Relaxed structures: Im-3m Cs(110) on Fd-3m Bi2Ru2O7(110)

6 cells of Cs(110) on 2 of Bi2Ru2O7(110), with [1-1-1] along [001]; the film is strained by −3.8% and −3.8% in the plane and +2.6% along its normal. The learned potential PET-MAD placed the film on the substrate, for up to three pairs of terminations. DFT then relaxed up to 6 Å on each side of the interface, with the rest of the substrate held and the rest of the film rigid, and the same atoms of each slab alone.

The interface (Bi32Cs18O112Ru32), relaxed in r2SCAN+rVV10:
194
Lattice="0 10.2662 0 -14.5186 0 0 0 0 38.4" pbc="T T F"
O -8.481 0.064 6.578
O -1.222 0.064 6.578
O -12.115 2.503 6.582
O -4.856 2.503 6.582
O -9.281 2.804 6.669
O -2.022 2.804 6.669
O -12.911 10.026 6.665
O -5.652 10.026 6.665
Bi -7.541 4.222 6.878
Bi -0.282 4.222 6.878
Bi -11.17 8.61 6.87
Bi -3.91 8.61 6.87
Ru -10.886 3.832 7.106
Ru -3.626 3.832 7.106
Ru -14.515 8.996 7.099
Ru -7.256 8.996 7.099
O -9.411 5.187 7.361
O -2.152 5.187 7.361
O -13.038 7.645 7.365
O -5.779 7.645 7.365
O -12.125 5.088 7.607
O -4.866 5.088 7.607
O -8.497 7.744 7.603
O -1.237 7.744 7.603
Bi -12.588 1.297 8.303
Bi -8.959 1.261 8.303
Bi -5.328 1.297 8.303
Bi -1.699 1.261 8.303
O -14.404 2.752 8.367
O -7.145 2.752 8.367
O -10.772 10.075 8.36
O -3.513 10.075 8.36
O -10.829 2.963 8.802
O -3.569 2.963 8.802
O -7.276 5.487 8.759
O -0.016 5.487 8.759
Ru -12.704 6.356 8.809
Ru -5.445 6.356 8.809
Ru -9.074 6.477 8.808
Ru -1.815 6.477 8.808
O -10.904 7.344 8.754
O -3.644 7.344 8.754
O -14.456 9.867 8.796
O -7.197 9.867 8.796
O -9.486 5.227 10.232
O -2.227 5.227 10.232
O -13.115 7.605 10.235
O -5.856 7.605 10.235
O -12.437 5.065 10.335
O -5.178 5.065 10.335
O -8.808 7.767 10.338
O -1.548 7.767 10.338
Bi -14.367 3.746 10.539
Bi -7.107 3.746 10.539
Bi -10.735 9.087 10.54
Bi -3.476 9.087 10.54
Ru -10.857 3.824 10.613
Ru -3.598 3.824 10.613
Ru -14.486 9.009 10.611
Ru -7.227 9.009 10.611
O -12.391 2.616 10.959
O -5.132 2.616 10.959
O -8.761 10.218 10.956
O -1.502 10.218 10.956
O -9.495 2.587 11.067
O -2.236 2.587 11.067
O -13.129 10.248 11.067
O -5.87 10.248 11.067
O -10.889 0.474 12.37
O -3.63 0.474 12.37
Ru -12.704 1.283 12.37
Ru -9.074 1.283 12.37
Ru -5.444 1.283 12.37
Ru -1.815 1.283 12.37
O -7.259 2.092 12.37
O 0 2.092 12.37
O -10.889 4.659 12.37
O -3.63 4.659 12.37
O -7.259 5.133 12.37
O 0 5.133 12.37
Bi -12.704 6.416 12.37
Bi -9.074 6.416 12.37
Bi -5.444 6.416 12.37
Bi -1.815 6.416 12.37
O -10.889 7.7 12.37
O -3.63 7.7 12.37
O -7.259 8.174 12.37
O 0 8.174 12.37
O -13.039 0 13.849
O -8.739 0 13.849
O -5.78 0 13.849
O -1.48 0 13.849
O -12.368 2.567 13.849
O -9.409 2.567 13.849
O -5.109 2.567 13.849
O -2.15 2.567 13.849
Ru -10.889 3.85 14.184
Bi -7.259 3.85 14.184
Ru -3.63 3.85 14.184
Bi 0 3.85 14.184
Bi -10.889 8.983 14.184
Ru -7.259 8.983 14.184
Bi -3.63 8.983 14.184
Ru 0 8.983 14.184
O -12.368 5.133 14.52
O -9.409 5.133 14.52
O -5.109 5.133 14.52
O -2.15 5.133 14.52
O -13.039 7.7 14.52
O -8.739 7.7 14.52
O -5.78 7.7 14.52
O -1.48 7.7 14.52
Bi -9.15 1.359 15.799
Bi -12.76 1.23 15.915
Bi -1.861 1.313 15.927
Bi -5.525 1.166 16.012
O -0.006 2.566 16.032
O -10.819 3.019 16.011
O -3.535 3.082 15.994
O -7.275 5.672 15.961
O -0.009 5.659 15.983
Ru -12.73 6.415 15.964
Ru -9.09 6.4 15.954
Ru -5.474 6.434 15.972
Ru -1.807 6.417 15.979
O -10.903 7.265 16.016
O -14.461 9.79 16.001
O -7.183 9.776 16.027
O -3.641 7.25 16.073
O -10.861 10.223 16.076
O -3.697 10.23 16.056
O -7.297 2.726 16.153
O -12.413 5.175 17.504
O -9.541 5.218 17.512
O -8.765 7.63 17.514
O -1.518 7.684 17.534
O -5.797 7.751 17.462
O -5.134 5.088 17.563
O -2.1 5.222 17.569
O -13.049 7.644 17.554
Ru -3.48 3.802 17.824
Bi -7.281 4.045 17.848
Bi -3.787 8.729 17.812
Bi -10.912 8.751 17.763
Ru -10.957 3.884 17.884
Bi -14.486 3.958 17.869
Ru -7.281 8.995 17.861
Ru -0.017 9.005 17.884
O -1.435 0.023 18.144
O -12.438 2.611 18.136
O -1.985 2.566 18.065
O -8.911 10.12 18.1
O -13.062 10.259 18.236
O -5.858 0.105 18.261
O -4.722 2.469 18.27
O -9.639 2.582 18.401
Ru -8.553 1.322 19.148
Ru -6.178 1.903 19.232
Bi -8.847 6.527 19.448
Ru -1.67 1.276 19.531
Bi -1.692 6.543 19.529
Ru -12.733 1.332 19.564
O -14.486 2.097 19.56
Bi -12.579 6.354 19.562
O -3.487 4.619 19.734
O -11.125 4.749 19.693
Bi -5.223 5.787 19.692
O -3.753 7.491 19.677
O -7.484 8.185 19.684
O -0.146 8.186 19.673
O -14.355 5.073 19.797
O -10.525 7.688 19.832
O -6.38 3.804 20.07
O -7.428 1.221 20.643
O -2.367 0.912 21.127
O -12.018 1.133 21.189
Cs -5.348 9.403 21.198
Cs -9.68 3.353 21.571
Cs -9.587 9.597 21.704
Cs -4.334 2.91 21.904
Cs -14.302 3.451 22.044
Cs -14.466 9.52 22.016
Cs -7.357 1.278 26.584
Cs -12.197 2.989 26.584
Cs -2.518 4.7 26.584
Cs -7.357 6.411 26.584
Cs -12.197 8.122 26.584
Cs -2.518 9.833 26.584
Cs -0.097 1.276 31.046
Cs -4.936 2.987 31.046
Cs -9.776 4.698 31.046
Cs -0.097 6.409 31.046
Cs -4.936 8.12 31.046
Cs -9.776 9.832 31.046

The strained slab of Im-3m Cs(110) alone (Cs18), relaxed in r2SCAN+rVV10:
18
Lattice="0 10.2662 0 -14.5186 0 0 0 0 22.4" pbc="T T F"
Cs -0.1 1.362 6.737
Cs -4.941 3.068 6.74
Cs -9.765 4.771 6.735
Cs -0.087 6.491 6.741
Cs -4.918 8.212 6.754
Cs -9.771 9.91 6.767
Cs -7.332 1.295 11.203
Cs -12.171 3.006 11.203
Cs -2.492 4.717 11.203
Cs -7.332 6.428 11.203
Cs -12.171 8.139 11.203
Cs -2.492 9.85 11.203
Cs -0.071 1.294 15.665
Cs -4.911 3.005 15.665
Cs -9.75 4.716 15.665
Cs -0.071 6.427 15.665
Cs -4.911 8.138 15.665
Cs -9.75 9.849 15.665

The interface (Bi32Cs18O112Ru32), relaxed in r2SCAN+rVV10:
194
Lattice="0 10.2662 0 -14.5186 0 0 0 0 40.32" pbc="T T F"
O -9.59 2.326 7.381
O -2.33 2.326 7.381
O -12.428 2.672 7.388
O -5.169 2.672 7.388
Bi -14.153 4.08 7.537
Bi -6.893 4.08 7.537
Ru -10.836 3.684 7.774
Ru -3.576 3.684 7.774
O -12.324 5.08 8.099
O -5.065 5.08 8.099
O -9.622 5.019 8.179
O -2.362 5.019 8.179
O -7.331 2.821 9.149
O -0.072 2.821 9.149
O -14.516 5.743 9.156
O -7.257 5.743 9.156
O -10.969 10.234 9.173
O -3.71 10.234 9.173
Bi -9.175 1.298 9.289
Bi -1.915 1.298 9.289
O -14.507 9.955 9.427
O -7.248 9.955 9.427
Bi -12.767 1.196 9.5
Bi -5.508 1.196 9.5
O -10.883 2.971 9.543
O -3.624 2.971 9.543
Ru -9.129 6.285 9.477
Ru -1.869 6.285 9.477
Ru -12.685 6.328 9.57
Ru -5.426 6.328 9.57
O -10.904 7.088 9.594
O -3.644 7.088 9.594
O -13.046 7.819 10.791
O -8.727 7.75 10.76
O -5.786 7.819 10.791
O -1.468 7.75 10.76
O -12.399 5.137 10.978
O -9.367 5.13 10.981
O -5.14 5.137 10.978
O -2.108 5.13 10.981
Bi -10.864 8.878 10.957
Bi -3.605 8.878 10.957
Ru -7.262 9.07 11.167
Ru -0.003 9.07 11.167
Bi -7.332 3.635 11.336
Bi -0.073 3.635 11.336
Ru -10.898 3.888 11.279
Ru -3.639 3.888 11.279
O -13.034 0.041 11.576
O -5.775 0.041 11.576
O -12.381 2.567 11.607
O -9.396 2.582 11.613
O -5.122 2.567 11.607
O -2.137 2.582 11.613
O -8.67 10.247 11.696
O -1.411 10.247 11.696
O -7.284 5.1 13.003
O -0.024 5.1 13.003
O -10.919 7.756 12.971
O -3.66 7.756 12.971
O -14.501 8.161 13.044
O -7.242 8.161 13.044
O -10.892 0.576 13.148
O -3.632 0.576 13.148
Ru -12.666 1.277 13.085
Ru -9.102 1.251 13.077
Ru -5.407 1.277 13.085
Ru -1.842 1.251 13.077
O -7.259 2.086 13.059
O 0 2.086 13.059
O -10.872 4.664 13.096
O -3.613 4.664 13.096
Bi -9.086 6.449 13.128
Bi -1.826 6.449 13.128
Bi -12.746 6.481 13.178
Bi -5.487 6.481 13.178
O -13.039 0 14.545
O -8.739 0 14.545
O -5.78 0 14.545
O -1.48 0 14.545
O -12.368 2.567 14.545
O -9.409 2.567 14.545
O -5.109 2.567 14.545
O -2.15 2.567 14.545
Ru -10.889 3.85 14.88
Bi -7.259 3.85 14.88
Ru -3.63 3.85 14.88
Bi 0 3.85 14.88
Bi -10.889 8.983 14.88
Ru -7.259 8.983 14.88
Bi -3.63 8.983 14.88
Ru 0 8.983 14.88
O -12.368 5.133 15.216
O -9.409 5.133 15.216
O -5.109 5.133 15.216
O -2.15 5.133 15.216
O -13.039 7.7 15.216
O -8.739 7.7 15.216
O -5.78 7.7 15.216
O -1.48 7.7 15.216
Bi -1.79 1.294 16.589
Bi -9.088 1.365 16.586
O -0.015 5.671 16.625
O -7.247 9.852 16.599
O -10.834 0.025 16.728
Bi -12.684 1.33 16.655
Bi -5.405 1.358 16.687
O -10.863 2.992 16.75
O -7.269 5.639 16.666
Ru -12.736 6.404 16.691
Ru -9.079 6.366 16.706
Ru -5.467 6.398 16.689
Ru -1.798 6.39 16.667
O -10.895 7.224 16.674
O -3.623 7.248 16.68
O -0.042 9.829 16.665
O -3.631 3.042 16.76
O -0.013 2.651 16.894
O -3.628 10.155 16.852
O -7.192 2.737 16.985
O -5.842 7.755 18.01
O -9.55 5.12 18.069
O -13.121 7.717 18.066
O -12.423 5.066 18.155
O -5.133 5.085 18.179
O -2.227 5.21 18.179
O -8.737 7.668 18.221
O -1.521 7.676 18.231
Ru -7.225 9.034 18.347
Bi -3.549 8.814 18.476
Bi -10.853 8.886 18.477
Ru -14.505 9.012 18.476
O -5.826 0.11 18.646
Ru -10.88 3.878 18.606
Ru -3.597 3.874 18.596
Bi -7.058 3.898 18.75
O -8.816 10.212 18.689
O -1.58 10.216 18.73
O -12.99 0.002 18.754
O -12.374 2.551 18.943
Bi -14.361 3.708 18.855
O -5.124 2.599 18.992
O -9.452 2.602 19.109
O -2.242 2.61 19.096
Bi -1.698 6.252 20.129
Ru -8.914 1.114 20.186
Ru -1.774 1.107 20.218
O -14.491 1.918 20.217
Bi -12.567 6.32 20.242
O -7.207 8.299 20.192
Ru -12.691 1.092 20.283
Ru -5.584 1.094 20.258
O -7.237 2.116 20.281
O -0.013 8.297 20.325
O -10.821 0.237 20.373
O -3.69 0.235 20.406
O -11.01 4.777 20.438
O -3.511 4.962 20.425
Bi -8.717 6.71 20.379
Bi -5.22 6.669 20.422
O -10.548 7.79 20.491
O -14.092 4.987 21.019
O -3.077 7.646 21.226
O -6.587 5.416 21.401
Ru -7.119 9.496 21.743
O -1.359 0.069 21.788
Ru -14.202 9.129 21.939
O -8.678 0.445 21.967
O -12.91 0.263 22.069
O -5.697 0.57 22.125
O -12.578 7.877 22.11
O -5.502 8.247 22.114
O -8.62 8.06 22.227
Bi -10.669 9.179 22.159
Cs -9.193 3.582 22.28
Bi -3.637 9.456 22.272
Cs -4.814 3.374 22.372
Cs -14.514 2.553 22.95
O -0.513 8.289 23.341
Cs -2.464 6.455 23.797
Cs -13.139 6.213 24.05
Cs -6.983 6.829 24.024
Cs -5.428 0.134 28.109
Cs -10.267 1.845 28.109
Cs -0.588 3.556 28.109
Cs -5.428 5.268 28.109
Cs -10.267 6.979 28.109
Cs -0.588 8.69 28.109
Cs -12.685 0.133 32.571
Cs -3.006 1.844 32.571
Cs -7.846 3.555 32.571
Cs -12.685 5.266 32.571
Cs -3.006 6.977 32.571
Cs -7.846 8.688 32.571
